Relaxed point defects in Cd2Si2SbAs3 (C2)

Each is one defect in a periodic cell, named by the atoms that it adds and removes. Nearby atoms may have rearranged, and its site needn't be the most stable one. Unless it was free, the lattice is the bulk crystal's, which may come from another functional.

One As vacancy (As17Cd12Sb6Si12, charge +3), relaxed in r2SCAN+rVV10:
47
Lattice="3.5107 -8.9583 5.3421 3.5107 8.9583 5.3421 -5.5552 0 10.7277" pbc="T T T"
As 1.238 -1.706 3.81
Cd -0.705 -0.208 4.701
Sb 3.49 7.285 5.451
Cd 1.534 -3.039 6.101
Cd 1.452 2.748 6.383
As -0.537 1.217 6.937
Si 3.835 -6.647 6.998
Si 4.036 -0.058 7.431
Si 4.138 5.777 7.411
As 2.114 4.668 7.938
As 2.159 -1.37 8.006
As 2.103 -7.385 8.238
Si 0.135 -6.097 8.567
Si 0.197 5.842 8.608
Si 0.178 -0.221 8.669
As 4.659 1.458 9.129
As -1.576 4.354 9.069
As -1.583 -1.687 9.231
Cd 2.656 3.021 9.93
Cd -3.449 0.033 9.962
Cd 2.53 -2.722 10.179
Sb 0.881 -4.834 10.668
Sb 0.698 1.212 10.721
Sb 0.687 7.154 10.731
Cd -1.267 3.073 11.344
Cd 4.987 0.154 11.4
Cd -1.133 -3.056 11.453
As 3.066 4.364 12.194
As -3.144 1.354 12.292
As 3.117 -1.464 12.352
Si 1.268 -6.194 12.786
Si 1.254 -0.094 12.838
Si 1.311 5.812 12.81
As -0.688 -7.367 13.352
As -0.62 -1.393 13.419
As -0.702 4.671 13.361
Si -2.598 -6.118 13.916
Si -2.237 6.299 13.926
Si -2.582 -0.232 13.986
As 1.844 1.471 14.505
Cd 0.02 -3.062 15.326
Cd -0.093 3.06 15.331
Sb -2.037 -4.806 16.046
Sb -2.087 1.264 16.001
Cd 2.219 0.024 16.677
As 0.206 -1.569 17.553
As 0.355 4.365 17.555

One As vacancy (As17Cd12Sb6Si12, charge -3), loosely relaxed in r2SCAN+rVV10:
47
Lattice="3.5107 -8.9583 5.3421 3.5107 8.9583 5.3421 -5.5552 0 10.7277" pbc="T T T"
Si 0.531 2.533 2.499
As 1.206 -1.623 3.826
As 1.309 4.448 3.787
Cd -0.721 0.346 3.917
Sb 3.445 1.149 5.383
Sb 3.364 7.407 5.427
Sb 3.471 -5.036 5.62
Cd 1.443 3.032 6.049
Cd 1.513 -3.077 6.055
As -0.525 1.314 6.721
Si 4.075 5.881 7.387
Si 4.07 -0.148 7.521
As 2.123 -1.409 8.03
As 2.124 4.654 8.025
Si 0.177 -0.14 8.52
Si 0.167 5.882 8.645
As -1.602 4.361 9.138
As -1.622 -1.553 9.162
As 4.775 1.305 9.319
Cd 2.744 -3.086 10.001
Cd 2.807 3.026 9.995
Cd -3.537 0.06 10.097
Sb 0.747 -5.011 10.437
Sb 0.865 7.4 10.613
Sb 0.795 1.154 10.665
Cd -1.182 -3.137 11.298
Cd -1.162 2.995 11.406
Cd 4.998 0.386 12.149
As 3.067 -1.607 12.217
As 2.938 4.456 12.248
As -3.073 1.398 12.361
Si 1.284 -6.124 12.711
Si 1.216 5.966 12.717
Si 1.219 -0.253 12.796
As -0.658 -7.319 13.388
As -0.651 -1.554 13.391
As -0.654 4.692 13.381
Si 3.702 2.565 13.551
Si -2.521 -0.248 13.971
Si -2.605 -6.122 14.052
Si -2.524 5.961 14.052
As 1.765 1.4 14.407
Cd -0.158 2.987 15.352
Cd -0.151 -3.162 15.479
Cd 2.219 0.066 16.676
As 0.314 -1.564 17.603
As 0.284 4.356 17.619

One As vacancy (As17Cd12Sb6Si12, charge +1), relaxed in r2SCAN+rVV10:
47
Lattice="3.5107 -8.9583 5.3421 3.5107 8.9583 5.3421 -5.5552 0 10.7277" pbc="T T T"
As 1.098 -1.527 3.827
As 1.137 4.315 3.795
Cd -0.784 0.481 4.056
Sb 3.526 1.187 5.383
Sb 3.351 7.281 5.433
Sb 3.486 -4.919 5.511
Cd 1.513 -3.001 6.046
Cd 1.503 2.995 6.063
As -0.494 1.366 6.734
Si 4.102 -0.143 7.524
Si 4.044 5.856 7.45
Si 4.098 -6.395 7.553
As 2.126 -1.358 8.019
As 2.125 4.598 8.029
Si 0.123 -6.376 8.503
Si 0.154 -0.132 8.508
Si 0.206 5.861 8.602
As -1.596 -1.615 9.126
As -1.624 4.395 9.116
As 4.748 1.362 9.297
Cd 2.715 -3.009 9.996
Cd -3.582 -0.041 10.032
Cd 2.737 2.968 9.976
Sb 0.727 -4.914 10.545
Sb 0.91 7.308 10.607
Sb 0.707 1.179 10.667
Cd -1.225 -3.037 11.328
Cd -1.209 3.05 11.378
Cd 5.034 0.442 11.944
As 3.144 -1.54 12.217
As 3.095 4.31 12.236
As -3.073 1.32 12.276
Si 1.283 -6.128 12.743
Si 1.308 5.852 12.738
Si 1.221 -0.226 12.773
As -0.649 -7.348 13.395
As -0.654 -1.522 13.397
As -0.651 4.661 13.384
Si -2.587 -6.125 14.028
Si -2.533 -0.219 14
Si -2.619 5.839 14.029
As 1.76 1.314 14.501
Cd -0.103 3.055 15.399
Cd -0.09 -3.069 15.45
Cd 2.278 -0.033 16.752
As 0.299 -1.627 17.637
As 0.326 4.397 17.658

One As vacancy (As17Cd12Sb6Si12, charge -1), relaxed in r2SCAN+rVV10:
47
Lattice="3.5107 -8.9583 5.3421 3.5107 8.9583 5.3421 -5.5552 0 10.7277" pbc="T T T"
Si 0.616 2.498 2.404
As 1.136 -1.56 3.799
As 1.223 4.375 3.821
Cd -0.557 0.601 4.044
Sb 3.459 1.158 5.346
Sb 3.306 7.375 5.47
Sb 3.449 -5.012 5.609
Cd 1.5 -3.031 6.038
Cd 1.46 2.993 6.089
As -0.507 1.327 6.785
Si 4.054 5.861 7.412
Si 4.064 -0.156 7.477
As 2.124 -1.4 8.028
As 2.122 4.623 8.025
Si 0.184 -0.149 8.56
Si 0.195 5.868 8.633
As -1.609 4.376 9.12
As -1.613 -1.575 9.163
As 4.759 1.318 9.254
Cd 2.782 2.973 9.946
Cd 2.724 -3.044 10.018
Cd -3.594 0.002 10.062
Sb 0.759 -5.011 10.439
Sb 0.961 7.374 10.579
Sb 0.765 1.163 10.702
Cd -1.196 -3.135 11.28
Cd -1.155 3.051 11.411
Cd 4.82 0.593 11.994
As 3.118 -1.561 12.24
As 3.013 4.361 12.216
As -3.024 1.36 12.305
Si 1.281 -6.128 12.725
Si 1.301 5.927 12.733
Si 1.202 -0.273 12.81
As -0.655 -7.326 13.386
As -0.653 -1.604 13.392
As -0.655 4.748 13.391
Si 3.629 2.492 13.646
Si -2.594 -6.127 14.04
Si -2.509 -0.266 13.954
Si -2.61 5.936 14.044
As 1.713 1.352 14.463
Cd -0.163 3.031 15.356
Cd -0.127 -3.158 15.501
Cd 2.298 -0.005 16.706
As 0.31 -1.578 17.603
As 0.3 4.367 17.641

One As vacancy (As17Cd12Sb6Si12, charge +2, atomic moments summing to 0.4 μB), loosely relaxed in r2SCAN+rVV10:
47
Lattice="3.5107 -8.9583 5.3421 3.5107 8.9583 5.3421 -5.5552 0 10.7277" pbc="T T T"
As 1.225 -1.679 3.809
Cd -0.733 -0.174 4.688
Cd 1.51 -3.048 6.078
Cd 1.482 2.777 6.367
As -0.522 1.244 6.933
Si 3.874 -6.572 7.054
Si 4.056 -0.081 7.418
Si 4.107 5.825 7.39
As 2.166 -1.379 7.986
As 2.116 4.677 7.967
As 2.087 -7.395 8.176
Si 0.142 -6.085 8.557
Si 0.183 5.845 8.613
Si 0.188 -0.233 8.651
As 4.675 1.429 9.148
As -1.613 4.391 9.085
As -1.585 -1.687 9.22
Cd 2.697 3.008 9.938
Cd -3.412 0.066 9.955
Cd 2.634 -2.756 10.136
Sb 0.886 -4.801 10.654
Sb 0.708 1.213 10.691
Sb 0.674 7.167 10.736
Cd -1.236 3.078 11.347
Cd 5.105 0.039 11.376
Cd -1.162 -3.058 11.458
As 3.019 4.381 12.201
As 3.136 -1.472 12.334
As -3.139 1.373 12.295
Si 1.28 -6.156 12.782
Si 1.27 -0.087 12.815
Si 1.229 5.811 12.824
As -0.673 -7.333 13.358
As -0.616 -1.377 13.407
As -0.766 4.648 13.37
Si -2.605 -6.113 13.934
Si -2.58 -0.211 13.988
Si -2.661 5.914 14.025
As 1.88 1.453 14.508
Cd -0.059 3.062 15.298
Cd 0.012 -2.956 15.405
Sb -2.055 1.268 16.008
Sb -2.02 -4.782 16.052
Sb -1.943 7.252 16.071
Cd 2.216 0.04 16.714
As 0.27 -1.545 17.631
As 0.322 4.366 17.57

One As vacancy (As17Cd12Sb6Si12, charge -2, atomic moments summing to 0.5 μB), relaxed in r2SCAN+rVV10:
47
Lattice="3.5107 -8.9583 5.3421 3.5107 8.9583 5.3421 -5.5552 0 10.7277" pbc="T T T"
Si 0.605 2.506 2.454
As 1.164 -1.59 3.81
As 1.263 4.417 3.801
Cd -0.625 0.509 3.957
Sb 3.436 1.147 5.362
Sb 3.319 7.394 5.456
Sb 3.452 -5.036 5.623
Cd 1.511 -3.052 6.041
Cd 1.437 3.018 6.066
As -0.517 1.314 6.747
Si 4.06 5.87 7.399
Si 4.064 -0.153 7.495
As 2.122 -1.409 8.03
As 2.126 4.627 8.027
Si 0.181 -0.145 8.542
Si 0.191 5.877 8.638
As -1.6 4.369 9.124
As -1.622 -1.561 9.168
As 4.774 1.301 9.29
Cd 2.732 -3.06 10.019
Cd 2.809 2.989 9.967
Cd -3.578 0.029 10.081
Sb 0.759 -5.018 10.431
Sb 0.927 7.393 10.591
Sb 0.785 1.153 10.685
Cd -1.189 -3.144 11.278
Cd -1.14 3.025 11.402
Cd 4.903 0.546 12.113
As 3.113 -1.573 12.23
As 2.973 4.417 12.224
As -3.025 1.37 12.33
Si 1.284 -6.132 12.716
Si 1.256 5.955 12.728
Si 1.211 -0.275 12.802
As -0.656 -7.322 13.386
As -0.647 -1.6 13.394
As -0.656 4.724 13.386
Si 3.628 2.532 13.597
Si -2.601 -6.13 14.045
Si -2.509 -0.273 13.961
Si -2.57 5.957 14.044
As 1.712 1.373 14.436
Cd -0.186 3.009 15.363
Cd -0.135 -3.173 15.506
Cd 2.267 0.034 16.687
As 0.314 -1.567 17.597
As 0.291 4.361 17.631

One Sb vacancy (As18Cd12Sb5Si12, charge +3), relaxed in r2SCAN+rVV10:
47
Lattice="3.5107 -8.9583 5.3421 3.5107 8.9583 5.3421 -5.5552 0 10.7277" pbc="T T T"
Si 0.65 2.638 2.558
As 1.201 -1.643 3.757
Cd -0.753 0.024 4.526
Sb 3.502 1.21 5.34
Sb 3.5 7.126 5.339
Cd 1.348 -2.82 6.069
Cd 1.473 2.977 6.066
As -0.465 1.362 6.855
Si 4.022 -0.172 7.412
Si 3.972 5.778 7.439
As 2.086 -7.291 7.845
As 2.054 4.587 8.047
As 2.133 -1.387 8.068
Si 0.175 -6.13 8.626
Si 0.19 -0.138 8.582
Si 0.138 5.842 8.643
As 4.666 -4.48 9.149
As -1.587 -1.582 9.115
As 4.657 1.401 9.082
As -1.644 4.345 9.178
Cd 2.693 2.977 9.99
Cd 2.677 -2.96 10.088
Cd -3.536 -0.106 10.115
Sb 0.728 -4.793 10.707
Sb 0.727 1.187 10.704
Sb 0.734 7.237 10.708
Cd -1.205 -2.947 11.325
Cd 5.002 -0.075 11.284
Cd -1.239 2.98 11.413
As -3.193 -4.482 12.246
As 3.119 4.337 12.221
As 3.064 -1.573 12.285
As -3.2 1.394 12.305
Si 1.292 -6.131 12.781
Si 1.281 -0.137 12.82
Si 1.334 5.83 12.76
As -0.666 -1.376 13.342
As -0.587 4.585 13.36
As -0.612 -7.288 13.579
Si -2.561 -0.166 13.99
Si -2.503 5.785 13.956
As 1.933 1.363 14.55
Cd 0.129 -2.818 15.331
Cd -0.016 2.969 15.339
Cd 2.228 0.04 16.885
As 0.274 -1.633 17.639
Si 0.821 2.631 18.828

One Sb vacancy (As18Cd12Sb5Si12, charge -3), loosely relaxed in r2SCAN+rVV10:
47
Lattice="3.5107 -8.9583 5.3421 3.5107 8.9583 5.3421 -5.5552 0 10.7277" pbc="T T T"
As 1.382 -1.821 3.95
As 1.17 4.489 3.908
Cd -0.576 -0.053 4.452
Cd 1.527 2.942 6.036
Cd 2.063 -3.488 6.302
As -0.449 1.327 6.821
As -0.388 -4.542 6.912
Si 3.868 -5.482 7.252
Si 4.122 -0.089 7.439
Si 4.109 5.808 7.457
As 2.235 -7.133 7.955
As 2.144 -1.301 7.98
As 2.115 4.596 8.015
Si 0.18 -6.137 8.587
Si 0.2 -0.133 8.588
Si 0.15 5.811 8.581
As 4.821 1.554 9.113
As -1.611 -1.534 9.178
Cd 2.727 -2.864 10.036
Cd 2.725 2.967 10.026
Cd -3.49 0.249 10.122
Sb 0.786 7.23 10.644
Sb 0.716 -4.748 10.675
Sb 0.653 1.216 10.746
Cd -1.445 3.035 11.316
Cd 5.127 0.14 11.36
Cd -1.229 -2.873 11.501
As 3.153 -1.493 12.263
As -3.361 1.561 12.432
Si 1.276 -6.184 12.721
Si 1.237 -0.218 12.83
Si 1.294 5.868 12.789
As -0.703 -7.369 13.275
As -0.699 4.675 13.295
As -0.514 -1.562 13.685
Si -2.509 -0.262 13.886
Si -2.41 -5.845 13.99
Si -2.615 5.91 14.005
As 1.726 -4.54 14.39
As 1.888 1.379 14.496
Cd -0.101 3 15.236
Cd -0.882 -4.385 15.711
Sb -2.044 1.164 16.005
Sb -1.943 7.267 16.1
Cd 2.096 -0.152 16.714
As 0.1 -1.804 17.463
As 0.303 4.385 17.469

One Sb vacancy (As18Cd12Sb5Si12, charge +1), loosely relaxed in r2SCAN+rVV10:
47
Lattice="3.5107 -8.9583 5.3421 3.5107 8.9583 5.3421 -5.5552 0 10.7277" pbc="T T T"
As 1.223 4.295 3.645
As 1.204 -1.634 3.804
Cd -0.731 0.045 4.59
Sb 3.5 1.252 5.345
Cd 1.45 3.005 6.046
Cd 1.584 -2.919 6.066
As -0.464 1.367 6.911
Si 3.98 -6.005 7.135
Si 4.024 5.786 7.444
Si 4.114 -0.075 7.467
As 2.145 -7.286 7.951
As 2.05 4.597 8.047
As 2.211 -1.35 8.07
Si 0.201 -6.133 8.59
Si 0.207 -0.182 8.604
Si 0.114 5.832 8.674
As -1.545 -1.675 9.149
As -1.705 4.36 9.222
As 4.775 1.376 9.255
Cd -3.505 -0.088 9.924
Cd 2.833 -3.082 9.984
Cd 2.759 2.921 9.962
Sb 0.728 -4.766 10.703
Sb 0.724 1.19 10.697
Sb 0.733 7.261 10.707
Cd -1.374 -3.08 11.425
Cd -1.307 2.922 11.436
Cd 4.977 -0.085 11.468
As -3.32 1.369 12.148
As 3.181 4.353 12.177
As 3.014 -1.667 12.25
Si 1.358 5.82 12.725
Si 1.263 -6.131 12.813
Si 1.261 -0.174 12.79
As -0.744 -1.339 13.327
As -0.582 4.586 13.356
As -0.682 -7.271 13.463
Si -2.646 -0.073 13.946
Si -2.549 5.791 13.952
Si -2.518 -5.985 14.292
As 1.928 1.369 14.489
Cd -0.088 -2.895 15.328
Cd 0.004 2.994 15.362
Sb -2.043 7.148 16.065
Cd 2.211 0.067 16.818
As 0.278 -1.622 17.599
As 0.245 4.283 17.752

One Sb vacancy (As18Cd12Sb5Si12, charge -1), loosely relaxed in r2SCAN+rVV10:
47
Lattice="3.5107 -8.9583 5.3421 3.5107 8.9583 5.3421 -5.5552 0 10.7277" pbc="T T T"
As 1.212 4.391 3.93
As 1.376 -1.831 3.99
Cd -0.587 -0.09 4.653
Sb 3.491 1.217 5.346
Sb 3.476 7.251 5.364
Cd 2.641 -4.391 5.523
Cd 1.484 2.968 6.164
As -0.149 -4.522 6.935
As -0.504 1.38 6.943
Si 3.962 -5.826 7.401
Si 3.949 -0.181 7.458
Si 4.037 5.874 7.461
As 2.024 -1.514 7.756
As 2.2 -7.305 8.083
As 2.077 4.66 8.089
Si 0.2 -6.163 8.626
Si 0.207 -0.22 8.581
Si 0.119 5.881 8.643
As -1.647 -1.58 9.144
As 4.591 1.436 9.116
Cd 2.717 -2.897 9.892
Cd -3.585 0.071 10.017
Cd 2.699 3.067 10.106
Sb 0.742 -4.755 10.706
Sb 0.72 1.189 10.672
Sb 0.741 7.266 10.724
Cd -1.339 -3.026 11.375
Cd 4.978 0.116 11.403
Cd -1.31 2.936 11.423
As 3.04 -1.582 12.223
As -3.364 1.503 12.272
Si 1.406 5.821 12.745
Si 1.2 -6.108 12.824
Si 1.261 -0.145 12.789
As -0.746 -1.309 13.313
As -0.596 4.634 13.312
As -0.803 -7.174 13.496
Si -2.785 -5.889 14.046
Si -2.699 -0.112 13.972
Si -2.564 5.806 14.022
As 1.81 -4.564 14.548
As 1.91 1.353 14.526
Cd -0.08 -2.839 15.338
Cd -0.071 2.968 15.26
Cd 2.198 0.058 16.885
As 0.165 4.371 17.499
As 0.231 -1.635 17.654

One Sb vacancy (As18Cd12Sb5Si12, charge +2, atomic moments summing to 0.4 μB), loosely relaxed in r2SCAN+rVV10:
47
Lattice="3.5107 -8.9583 5.3421 3.5107 8.9583 5.3421 -5.5552 0 10.7277" pbc="T T T"
Si 0.671 2.536 2.716
As 1.183 -1.604 3.753
Cd -0.754 0.096 4.509
Sb 3.505 7.136 5.341
Sb 3.51 1.181 5.353
Cd 1.309 -2.823 6.037
Cd 1.51 3 6.049
As -0.426 1.375 6.865
Si 4 -0.187 7.443
Si 3.99 5.798 7.444
As 2.059 -7.281 7.794
As 2.12 -1.437 8.064
As 2.073 4.607 8.05
Si 0.159 -6.143 8.607
Si 0.194 -0.162 8.572
Si 0.169 5.873 8.642
As -1.593 -1.587 9.117
As 4.625 1.426 9.055
As 4.66 -4.467 9.155
As -1.606 4.365 9.157
Cd 2.656 2.975 9.996
Cd 2.651 -2.985 10.113
Cd -3.51 -0.098 10.165
Sb 0.722 -4.841 10.716
Sb 0.706 1.161 10.703
Sb 0.715 7.297 10.707
Cd 4.991 -0.063 11.22
Cd -1.204 -2.974 11.313
Cd -1.23 3.001 11.385
As 3.087 4.345 12.216
As -3.197 -4.462 12.251
As 3.078 -1.558 12.278
As -3.162 1.406 12.345
Si 1.312 5.852 12.745
Si 1.301 -6.165 12.806
Si 1.277 -0.148 12.829
As -0.649 -1.419 13.349
As -0.596 4.589 13.347
As -0.572 -7.26 13.67
Si -2.528 -0.177 13.992
Si -2.504 5.789 13.96
As 1.908 1.374 14.548
Cd 0.173 -2.818 15.365
Cd -0.039 3.006 15.371
Cd 2.221 0.131 16.946
As 0.288 -1.618 17.663
Si 0.78 2.434 18.529

One Sb vacancy (As18Cd12Sb5Si12, charge -2, atomic moments summing to 0.4 μB), relaxed in r2SCAN+rVV10:
47
Lattice="3.5107 -8.9583 5.3421 3.5107 8.9583 5.3421 -5.5552 0 10.7277" pbc="T T T"
As 1.374 -1.803 3.966
As 1.186 4.399 3.952
Cd -0.597 -0.134 4.686
Sb 3.471 1.204 5.348
Cd 3.229 -4.674 5.397
Sb 3.453 7.257 5.352
Cd 1.505 2.989 6.189
As -0.489 1.389 6.943
As -0.179 -4.467 6.995
Si 3.939 -5.935 7.503
Si 3.925 -0.197 7.459
Si 4.043 5.904 7.451
As 1.983 -1.518 7.74
As 2.14 -7.361 8.148
As 2.101 4.684 8.1
Si 0.164 -6.146 8.644
Si 0.207 -0.2 8.595
Si 0.126 5.889 8.628
As 4.584 1.447 9.083
As -1.668 -1.552 9.157
Cd 2.687 -2.879 9.887
Cd -3.612 0.09 10.027
Cd 2.763 3.123 10.142
Sb 0.734 -4.746 10.717
Sb 0.738 1.245 10.665
Sb 0.727 7.235 10.746
Cd -1.318 -2.98 11.397
Cd 4.977 0.148 11.385
Cd -1.332 2.976 11.377
As 3.037 -1.551 12.218
As -3.35 1.498 12.296
Si 1.219 -6.098 12.827
Si 1.249 -0.113 12.781
Si 1.356 5.8 12.789
As -0.717 -1.283 13.336
As -0.655 4.635 13.322
As -0.78 -7.195 13.448
Si -2.768 -5.929 13.96
Si -2.693 -0.113 13.957
Si -2.609 5.826 14.003
As 1.794 -4.509 14.52
As 1.883 1.363 14.537
Cd -0.264 -2.941 15.345
Cd -0.11 2.965 15.261
Cd 2.194 0.027 16.866
As 0.172 4.401 17.467
As 0.218 -1.612 17.634

One Sb vacancy (As18Cd12Sb5Si12, charge -4, atomic moments summing to 0.5 μB), loosely relaxed in r2SCAN+rVV10:
47
Lattice="3.5107 -8.9583 5.3421 3.5107 8.9583 5.3421 -5.5552 0 10.7277" pbc="T T T"
As 1.383 -1.8 3.928
As 1.151 4.463 3.871
Cd -0.595 -0.062 4.481
Cd 1.542 2.963 6.035
Cd 2.067 -3.505 6.216
As -0.449 1.351 6.827
As -0.389 -4.553 6.916
Si 3.84 -5.51 7.189
Si 4.147 5.813 7.434
Si 4.094 -0.134 7.464
As 2.098 -1.346 7.943
As 2.224 -7.153 7.981
As 2.161 4.614 8.016
Si 0.18 -6.141 8.601
Si 0.192 -0.139 8.574
Si 0.17 5.8 8.564
As 4.821 1.544 9.074
As -1.619 -1.546 9.173
Cd 2.741 -2.855 10.023
Cd 2.752 2.958 10.018
Cd -3.495 0.228 10.115
Sb 0.736 -4.743 10.681
Sb 0.648 1.232 10.722
Sb 0.767 7.22 10.654
Cd 5.12 0.169 11.341
Cd -1.485 3.019 11.321
Cd -1.202 -2.864 11.506
As 3.158 -1.484 12.257
As -3.374 1.502 12.441
Si 1.268 -6.164 12.749
Si 1.243 -0.197 12.817
Si 1.283 5.843 12.788
As -0.713 -7.334 13.308
As -0.708 4.648 13.311
As -0.469 -1.554 13.688
Si -2.474 -0.268 13.872
Si -2.632 5.89 13.994
Si -2.413 -5.808 14.092
As 1.728 -4.506 14.406
As 1.883 1.386 14.507
Cd -0.109 2.995 15.285
Cd -0.869 -4.264 15.7
Sb -2.049 1.135 16.023
Sb -1.965 7.26 16.081
Cd 2.089 -0.132 16.746
As 0.098 -1.8 17.466
As 0.352 4.386 17.503

One Cd vacancy (As18Cd11Sb6Si12, charge -2), relaxed in r2SCAN+rVV10:
47
Lattice="3.5107 -8.9583 5.3421 3.5107 8.9583 5.3421 -5.5552 0 10.7277" pbc="T T T"
As 0.93 -1.444 3.706
As 1.173 4.36 3.774
Sb 3.466 1.196 5.32
Sb 3.474 7.162 5.346
Sb 3.406 -4.761 5.368
Cd 1.401 -2.839 5.908
Cd 1.335 2.859 6.041
As -0.621 1.21 6.759
Si 3.981 -6.169 7.448
Si 4.075 -0.154 7.424
Si 4.045 5.801 7.447
As 2.118 -1.368 8.008
As 2.079 4.555 7.957
As 2.206 -7.453 8.318
Si 0.253 -6.147 8.592
Si 0.162 -0.121 8.576
Si 0.236 5.857 8.688
As -1.59 -1.61 9.177
As 4.7 1.367 9.167
As -1.595 4.414 9.171
Cd 2.738 -2.987 10.003
Cd -3.568 -0.009 10.014
Cd 2.744 3.016 9.995
Sb 1.146 7.324 10.628
Sb 0.718 -4.768 10.721
Sb 0.74 1.197 10.705
Cd -1.273 -2.985 11.434
Cd -1.256 3.008 11.409
Cd 5.075 0.091 11.539
As 3.102 -1.601 12.266
As -3.22 1.421 12.252
As 3.095 4.393 12.263
Si 1.332 -6.132 12.816
Si 1.294 -0.169 12.811
Si 1.286 5.87 12.751
As -0.648 -7.317 13.381
As -0.669 -1.366 13.413
As -0.632 4.634 13.384
Si -2.662 -0.191 13.94
Si -2.597 -6.13 13.975
Si -2.596 5.819 13.958
As 1.933 1.385 14.508
Cd -0.045 2.952 15.343
Cd -0.09 -3.019 15.395
Cd 2.464 -0.078 16.717
As 0.363 -1.571 17.594
As 0.282 4.354 17.604

One Cd vacancy (As18Cd11Sb6Si12, charge -1, atomic moments summing to 0.5 μB), relaxed in r2SCAN+rVV10:
47
Lattice="3.5107 -8.9583 5.3421 3.5107 8.9583 5.3421 -5.5552 0 10.7277" pbc="T T T"
As 0.882 -1.479 3.723
As 1.168 4.372 3.755
Sb 3.464 1.203 5.319
Sb 3.46 7.167 5.346
Sb 3.415 -4.773 5.363
Cd 1.425 -2.857 5.913
Cd 1.343 2.884 5.994
As -0.604 1.165 6.75
Si 3.981 -6.175 7.443
Si 4.08 -0.147 7.426
Si 4.027 5.784 7.432
As 2.138 -1.376 8.003
As 2.071 4.529 7.959
As 2.202 -7.461 8.327
Si 0.249 -6.155 8.608
Si 0.195 -0.128 8.595
Si 0.258 5.873 8.657
As -1.581 -1.598 9.196
As 4.721 1.365 9.167
As -1.576 4.422 9.172
Cd 2.738 -2.986 10.005
Cd -3.574 -0.015 10.024
Cd 2.769 3.016 10.003
Sb 0.726 -4.764 10.724
Sb 0.758 1.209 10.714
Sb 1.103 7.338 10.669
Cd -1.276 -2.999 11.444
Cd -1.257 3 11.396
Cd 5.069 0.1 11.545
As 3.089 -1.585 12.259
As -3.222 1.409 12.258
As 3.119 4.383 12.271
Si 1.355 -6.135 12.812
Si 1.264 -0.165 12.822
Si 1.336 5.863 12.786
As -0.641 4.657 13.345
As -0.624 -7.319 13.393
As -0.7 -1.37 13.419
Si -2.597 5.839 13.949
Si -2.586 -6.131 13.963
Si -2.695 -0.19 13.958
As 1.914 1.39 14.512
Cd -0.048 2.996 15.311
Cd -0.097 -3.032 15.383
Cd 2.421 -0.045 16.73
As 0.356 -1.573 17.571
As 0.272 4.349 17.599

One Si vacancy (As18Cd12Sb6Si11, charge -4), loosely relaxed in r2SCAN+rVV10:
47
Lattice="3.5107 -8.9583 5.3421 3.5107 8.9583 5.3421 -5.5552 0 10.7277" pbc="T T T"
As 1.2 -1.606 3.809
Cd -0.818 0.121 4.457
Sb 3.378 1.142 5.306
Sb 3.596 -5.123 5.616
Cd 1.446 3.162 5.837
Cd 1.728 -3.103 5.979
As -0.419 1.416 6.855
As -0.401 -4.573 6.972
Si 4.053 -0.131 7.427
Si 4.06 5.846 7.431
As 2.232 -7.046 7.963
As 2.144 -1.404 8.033
As 2.134 4.573 8.008
Si 0.172 -6.25 8.623
Si 0.22 -0.141 8.565
Si 0.189 5.788 8.625
As 4.679 -4.637 8.826
As -1.608 -1.55 9.135
As 4.744 1.405 9.122
As -1.609 4.352 9.2
Cd 2.911 -3.085 9.989
Cd 2.803 2.99 10.043
Cd -3.426 0.162 10.168
Sb 0.735 -4.778 10.683
Sb 0.75 1.189 10.713
Sb 0.784 7.194 10.69
Cd -1.263 -2.983 11.385
Cd 5.075 0.12 11.54
Cd -1.4 2.85 11.485
As 3.111 -1.62 12.255
As -3.423 1.47 12.434
Si 1.284 -6.123 12.801
Si 1.28 -0.218 12.813
Si 1.281 5.813 12.799
As -0.715 4.677 13.347
As -0.664 -7.322 13.39
As -0.605 -1.473 13.442
Si -2.555 -0.18 13.835
Si -2.557 -5.998 14.014
Si -2.671 5.874 14.066
As 1.776 1.391 14.51
Cd -0.234 2.987 15.313
Cd -0.241 -3.149 15.464
Sb -1.98 7.281 16.093
Cd 2.243 0.005 16.746
As 0.265 4.374 17.549
As 0.296 -1.577 17.618

One Si vacancy (As18Cd12Sb6Si11, charge -3, atomic moments summing to 0.5 μB), loosely relaxed in r2SCAN+rVV10:
47
Lattice="3.5107 -8.9583 5.3421 3.5107 8.9583 5.3421 -5.5552 0 10.7277" pbc="T T T"
As 1.221 -1.605 3.815
Cd -0.723 0.167 4.411
Sb 3.404 1.168 5.3
Sb 3.538 -5.131 5.72
Cd 1.439 3.161 5.845
Cd 1.68 -3.079 6.007
As -0.439 1.423 6.838
Si 4.043 -0.14 7.412
Si 4.052 5.839 7.449
As 2.231 -7.021 7.825
As 2.141 -1.402 8.038
As 2.107 4.581 8.006
Si 0.176 -6.175 8.55
Si 0.215 -0.14 8.551
Si 0.166 5.8 8.64
As 4.676 -4.643 8.833
As -1.596 -1.555 9.142
As 4.697 1.368 9.135
As -1.622 4.319 9.207
Cd 2.912 -3.088 9.989
Cd 2.764 2.985 10.019
Cd -3.402 0.145 10.173
Sb 0.727 -4.773 10.662
Sb 0.736 1.178 10.711
Sb 0.806 7.251 10.663
Cd -1.274 -2.99 11.396
Cd 5.057 0.051 11.497
Cd -1.384 2.845 11.508
As 3.098 -1.634 12.251
As 3.07 4.423 12.254
As -3.405 1.456 12.436
Si 1.25 -6.129 12.784
Si 1.282 -0.222 12.807
Si 1.263 5.858 12.782
As -0.684 -7.335 13.417
As -0.702 4.675 13.356
As -0.598 -1.494 13.463
Si -2.532 -0.179 13.846
Si -2.6 -6.058 14.074
Si -2.663 5.855 14.078
As 1.831 1.398 14.48
Cd -0.169 2.999 15.337
Cd -0.165 -3.141 15.515
Sb -1.956 7.259 16.094
Cd 2.245 0.02 16.739
As 0.304 -1.585 17.638
As 0.271 4.364 17.621
